Relaxed structures: P63mc MgTe(10-10) on P-3m1 SrMg2As2(0001)

2 cells of MgTe(10-10) on 4 of SrMg2As2(0001), with [1-213] along [11-20]; the film is strained by +2.5% and −3.4% in the plane and +0.5% along its normal. The learned potential PET-MAD placed the film on the substrate, for up to three pairs of terminations. DFT then relaxed up to 6 Å on each side of the interface, with the rest of the substrate held and the rest of the film rigid, and the same atoms of each slab alone.

The strained slab of P63mc MgTe(10-10) alone (20 Mg and 20 Te atoms), relaxed in r2SCAN+rVV10:
40
Lattice="8.804 0 0 -4.402 7.6245 0 0 0 30.72" pbc="T T F"
Te 3.87 2.836 6.518
Te -2.733 6.648 6.518
Mg 6.038 1.594 7.431
Mg -0.564 5.405 7.431
Mg 2.116 1.309 7.984
Mg 4.316 5.122 7.984
Te -0.381 2.758 8.15
Te 1.819 6.57 8.15
Te 2.957 0.827 10.669
Te 5.158 4.64 10.668
Mg -1.223 3.239 10.784
Mg 0.978 7.051 10.784
Te 7.391 0.808 12.091
Mg 3.222 3.217 12.065
Te 0.788 4.62 12.091
Mg -3.381 7.029 12.065
Mg 6.524 1.31 14.696
Te 4.09 2.714 14.669
Mg -0.079 5.122 14.696
Te -2.513 6.526 14.669
Mg 2.122 1.311 16.029
Mg 4.323 5.123 16.029
Te -0.313 2.714 16.055
Te 1.888 6.526 16.055
Te 2.99 0.808 18.634
Te 5.191 4.62 18.634
Mg -1.179 3.216 18.66
Mg 1.022 7.029 18.66
Mg 3.186 3.235 19.937
Mg -3.417 7.048 19.937
Te 7.367 0.822 20.055
Te 0.764 4.635 20.055
Te 4.021 2.758 22.578
Te -2.583 6.57 22.578
Mg 6.52 1.308 22.732
Mg -0.083 5.12 22.732
Mg 1.641 1.59 23.306
Mg 3.842 5.403 23.306
Te -0.532 2.835 24.202
Te 1.669 6.647 24.202
